Relaxed crystal structures

BiMgO3 (R3), relaxed in HSE06:
{"group": "R3", "cell": {"a": 5.53, "c": 14.197}, "sites": [["Bi", "3a", 0, 0, 0], ["Bi", "3a", 0, 0, 0.2758], ["Mg", "3a", 0, 0, 0.4842], ["Mg", "3a", 0, 0, 0.7751], ["O", "9b", 0.0202, 0.3157, 0.8752], ["O", "9b", 0.0298, 0.6158, 0.0442]]}
